Relaxed surfaces of MoCrO6 (P-1)

Miller indices refer to the conventional cell with roughly a = 4.0 Å, b = 7.2 Å, c = 7.1 Å, alpha = 90.0°, beta = 103.8°, gamma = 90.0°. A slab's termination, or an adsorbate's site, needn't be the most stable one. Unless it was free, the lattice is the bulk crystal's, which may come from another functional.

A (001) slab (4 Cr, 4 Mo and 24 O atoms), relaxed in r2SCAN+rVV10:
32
Lattice="4.0117 0 0 -0.0057 7.0618 0 0 0 27.4482" pbc="T T F"
O 3.853 0.879 7.273
O 3.855 4.42 7.527
Mo 3.638 0.885 8.927
O 1.912 0.88 9.107
Cr 3.572 4.412 9.056
O 2.007 4.414 9.213
O 4.007 2.694 9.497
O 3.997 6.134 9.516
O 0.008 0.936 11.241
O -0.002 4.368 11.204
O 1.998 2.657 11.514
O 2.091 6.176 11.616
Cr 0.435 2.656 11.678
Mo 0.37 6.174 11.791
O 0.165 2.701 13.209
O 0.151 6.113 13.451
O 2.197 0.945 13.997
O 2.184 4.357 14.239
Mo 1.978 0.884 15.657
O 0.258 0.882 15.832
Cr 1.913 4.402 15.77
O 0.35 4.401 15.934
O 2.35 2.69 16.244
O 2.341 6.122 16.207
O 2.363 0.923 17.932
O 2.353 4.364 17.951
O 0.341 2.643 18.235
O 0.436 6.178 18.341
Cr 2.788 2.646 18.393
Mo 2.722 6.173 18.521
O 2.505 2.638 19.921
O 2.508 6.179 20.175

A (10-1) slab (8 Cr, 8 Mo and 48 O atoms), relaxed in r2SCAN+rVV10:
64
Lattice="7.0618 0 0 -0.0058 7.102 0 0 0 29.0713" pbc="T T F"
O 2.629 1.964 7.104
O 6.175 2.151 7.163
O 4.371 4.813 7.713
O 0.905 4.569 7.778
O 2.643 6.547 8.464
O 6.148 6.519 8.499
Cr 2.641 1.532 8.595
Cr 4.394 5.987 8.738
Mo 6.164 1.676 8.77
Mo 0.867 5.872 8.829
O 4.358 0.912 8.884
O 0.923 0.962 8.927
O 2.702 2.843 9.445
O 6.099 3.124 9.63
O 4.367 5.376 10.175
O 0.901 5.237 10.418
O 6.176 0.606 11.026
O 2.654 0.469 11.097
O 0.962 2.836 11.772
O 4.341 3.107 11.82
O 6.131 4.97 12.342
O 2.682 5.018 12.367
Cr 2.657 0.057 12.609
Mo 0.886 4.315 12.552
Cr 4.405 4.432 12.636
Mo 6.177 0.168 12.69
O 0.923 6.615 12.879
O 4.375 6.559 12.852
O 2.721 1.387 13.417
O 6.102 1.639 13.489
O 4.407 4.022 14.149
O 0.886 3.901 14.223
O 6.174 6.314 14.848
O 2.653 6.192 14.922
O 0.964 1.473 15.582
O 4.344 1.726 15.655
O 6.137 3.6 16.193
O 2.685 3.656 16.219
Mo 0.889 2.945 16.382
Cr 2.655 5.783 16.435
Cr 4.409 3.056 16.462
Mo 6.174 5.9 16.519
O 0.928 5.245 16.729
O 4.378 5.197 16.704
O 2.724 0.005 17.251
O 6.104 0.277 17.3
O 0.89 2.507 18.045
O 4.412 2.643 17.975
O 6.159 4.978 18.653
O 2.692 4.839 18.896
O 0.961 7.091 19.441
O 4.364 0.27 19.626
O 6.142 2.151 20.144
O 2.708 2.201 20.188
Mo 6.193 4.343 20.242
Mo 0.902 1.437 20.301
Cr 2.666 4.228 20.334
Cr 4.425 1.581 20.476
O 0.912 3.696 20.573
O 4.417 3.667 20.608
O 6.155 5.646 21.293
O 2.689 5.402 21.359
O 0.89 0.962 21.908
O 4.437 1.149 21.967

A (11-1) slab (8 Cr, 8 Mo and 48 O atoms), relaxed in r2SCAN+rVV10:
64
Lattice="8.1189 0 0 1.1581 7.0069 0 0 0 28.5663" pbc="T T F"
O 3.606 6.467 6.806
O 5.596 2.498 7.271
O 3.247 1.717 8.322
Mo 4.141 6.886 8.331
O 5.987 6.478 8.479
Cr 4.77 2.593 8.588
O 4.423 4.118 8.86
O 7.269 4.279 9.088
O 8.392 1.856 9.27
O 2.917 6.389 9.447
Cr 6.926 5.67 9.691
O 5.691 1.889 9.852
O 8.424 6.411 10.173
O 1.936 4.032 10.458
Mo 7.479 1.688 10.674
O 3.297 1.164 10.933
O 6.03 5.524 10.984
Mo 1.794 5.506 11.242
O 7.609 3.164 11.461
O 0.796 0.67 11.672
O 3.531 5.769 11.977
Cr 2.484 0.978 12.261
O 4.876 3.565 12.33
O 6.305 0.799 12.397
O 0.903 5.155 12.676
O 2.396 2.395 12.903
Cr 4.788 4.957 13.018
O 3.768 0.155 13.314
O 6.482 5.261 13.633
Mo 5.524 0.556 13.93
O 8.042 2.857 14.032
O 1.32 0.237 14.208
O 3.998 4.729 14.358
O 5.395 2.109 14.535
Mo 7.913 4.409 14.637
O 8.113 6.712 14.934
O 1.55 4.81 15.252
Cr 0.53 0.008 15.548
O 2.922 2.571 15.663
O 5.573 6.818 15.89
O 0.442 1.401 16.236
O 7.133 4.167 16.17
Cr 2.834 3.987 16.306
O 2.946 6.204 16.59
O 4.522 4.296 16.894
O 5.828 1.802 17.105
Mo 4.683 6.467 17.324
O 2.021 3.802 17.633
O 8.565 6.448 17.582
Mo 5.958 3.277 17.893
O 3.382 0.933 18.108
O 6.172 5.562 18.394
O 7.746 3.077 18.715
Cr 7.669 6.302 18.875
O 3.559 5.584 19.119
O 5.045 3.11 19.296
O 6.169 0.687 19.478
O 0.895 0.847 19.706
Cr 0.548 2.373 19.978
O 8.609 5.495 20.088
O 2.072 3.249 20.245
Mo 2.335 5.087 20.235
O 7.841 2.467 21.295
O 2.87 5.506 21.76

A (100) slab (8 Cr, 8 Mo and 48 O atoms), relaxed in r2SCAN+rVV10:
64
Lattice="7.0618 0 0 -0.0026 6.9025 0 0 0 30.9417" pbc="T T F"
O 6.184 0.557 7.04
O 2.638 0.321 7.108
O 2.682 2.411 8.486
O 6.135 2.768 8.496
Cr 2.647 0.853 8.568
Mo 6.171 1.093 8.628
O 4.366 0.542 9.172
O 0.925 0.58 9.171
O 2.656 6 9.689
O 6.152 5.969 9.723
O 4.346 4.154 10.171
Cr 4.405 5.709 10.25
O 0.952 3.979 10.321
Mo 0.875 5.653 10.365
O 6.191 1.565 11.102
O 2.641 1.515 11.229
O 4.388 6.113 11.76
O 0.896 6.111 12.014
O 6.115 3.836 12.508
O 2.709 3.596 12.606
Cr 2.654 2.041 12.704
Mo 6.178 2.171 12.709
O 4.378 1.691 13.245
O 0.93 1.749 13.252
O 2.687 0.146 13.731
O 6.14 0.1 13.747
O 4.354 5.158 14.347
Mo 0.89 6.575 14.287
Cr 4.407 6.713 14.277
O 0.958 4.911 14.461
O 6.172 2.629 15.037
O 2.667 2.571 15.182
O 4.404 0.32 15.76
O 0.9 0.261 15.905
O 6.111 4.882 16.481
O 2.715 4.635 16.595
Cr 2.662 3.08 16.664
Mo 6.179 3.217 16.655
O 4.385 2.744 17.211
O 0.932 2.79 17.195
O 6.142 1.142 17.69
O 2.694 1.199 17.697
Mo 0.893 0.719 18.233
Cr 4.418 0.849 18.238
O 4.36 6.196 18.336
O 0.954 5.957 18.434
O 6.173 3.681 18.928
O 2.681 3.68 19.181
O 4.43 1.375 19.713
O 0.881 1.325 19.84
Mo 6.194 4.14 20.577
O 6.117 5.814 20.62
Cr 2.664 4.084 20.692
O 2.723 5.639 20.77
O 0.917 3.824 21.219
O 4.413 3.793 21.252
O 2.705 2.348 21.77
O 6.146 2.31 21.77
Mo 0.9 1.797 22.314
O 0.936 0.122 22.446
Cr 4.424 2.037 22.374
O 4.389 0.479 22.456
O 4.434 2.569 23.833
O 0.888 2.333 23.901

A (1-10) slab (8 Cr, 8 Mo and 48 O atoms), relaxed in r2SCAN+rVV10 with the first 24 atoms held:
64
Lattice="8.1246 0 0 0.8163 6.8541 0 0 0 27.8473" pbc="T T F"
O 7.767 1.831 11.633
O 6.235 3.93 11.889
Cr 6.059 2.387 11.995
O 4.61 6.659 12.135
O 2.157 2.397 12.304
Cr 8.833 6.669 12.443
O 8.657 5.126 12.55
O 6.309 0.371 12.805
O 4.771 2.219 13.283
O 3.064 4.552 13.594
O 0.665 0.253 13.74
Mo 3.006 2.884 13.73
Mo 4.929 0.052 14.117
O 7.27 2.683 14.108
O 5.687 5.238 14.253
O 3.164 0.717 14.564
O 1.626 2.565 15.042
O 8.219 4.664 15.297
Cr 8.042 3.121 15.404
O 5.777 0.539 15.544
O 4.141 3.131 15.712
Cr 1.876 0.549 15.852
O 2.516 5.86 15.959
O 0.168 1.105 16.214
O 1.646 5.76 6.204
O 1.94 1.236 7.042
O 4.598 1.556 7.616
Mo 1.53 6.73 7.565
O 3.051 3.551 7.847
O 7.747 6.52 7.839
Cr 3.162 2.007 8.028
O 2.453 5.949 8.786
O 0.23 1.619 8.938
O 6.831 4.287 9
Cr 6.824 5.843 9.144
O 5.164 6.305 9.354
O 2.775 1.558 9.71
O 1.059 3.846 10.197
Mo 1.014 2.187 10.388
O 7.607 6.253 10.454
O 5.324 1.964 10.687
Mo 3.788 6.174 10.69
O 3.661 4.516 10.859
O 1.223 0.021 11.178
O 6.712 2.915 16.669
O 5.09 5.274 16.988
O 2.611 0.972 17.16
Mo 4.963 3.616 17.157
O 1.144 3.537 17.394
Mo 6.921 0.749 17.459
O 7.692 5.944 17.65
O 5.16 1.378 18.137
O 3.587 3.485 18.493
Cr 1.927 3.947 18.703
O 1.92 5.503 18.847
O 7.705 1.317 18.909
O 6.299 3.841 19.061
Cr 4.772 0.929 19.819
O 1.004 3.27 20.009
O 5.7 6.239 20
O 3.337 1.38 20.231
Mo 7.221 3.06 20.283
O 5.995 1.7 20.806
O 7.105 4.03 21.644

A (001) slab (6 Cr, 6 Mo and 36 O atoms), relaxed in r2SCAN+rVV10 with the first 20 atoms held:
48
Lattice="4.0117 0 0 -0.0057 7.0618 0 0 0 34.1487" pbc="T T F"
O 0.157 2.698 13.209
O 0.157 6.115 13.458
O 2.191 0.943 13.991
O 2.191 4.359 14.239
Mo 1.973 0.886 15.65
O 0.252 0.883 15.826
Cr 1.912 4.403 15.77
O 0.348 4.403 15.925
O 2.347 2.686 16.237
O 2.339 6.128 16.205
O 2.364 0.926 17.944
O 2.355 4.368 17.911
O 0.342 2.651 18.224
O 0.438 6.171 18.323
Cr 2.791 2.65 18.379
Mo 2.729 6.168 18.499
O 2.511 2.695 19.91
O 2.511 6.111 20.158
O 0.534 0.939 20.691
O 0.533 4.356 20.939
O 3.853 0.877 7.276
O 3.855 4.42 7.53
Mo 3.638 0.884 8.931
O 1.912 0.879 9.11
Cr 3.573 4.412 9.058
O 2.007 4.414 9.215
O 4.007 2.693 9.5
O 3.998 6.133 9.519
O 0.007 0.934 11.243
O -0.002 4.368 11.207
O 1.996 2.656 11.517
O 2.091 6.175 11.619
Cr 0.433 2.655 11.679
Mo 0.371 6.173 11.797
Mo 0.319 0.881 22.352
O 2.611 0.879 22.529
Cr 0.258 4.399 22.47
O 2.706 4.398 22.632
O 0.693 2.686 22.942
O 0.684 6.12 22.906
O 0.705 0.921 24.629
O 0.696 4.361 24.649
O 2.695 2.64 24.933
O 2.79 6.175 25.039
Cr 1.13 2.642 25.09
Mo 1.064 6.17 25.218
O 0.847 2.634 26.619
O 0.849 6.177 26.873
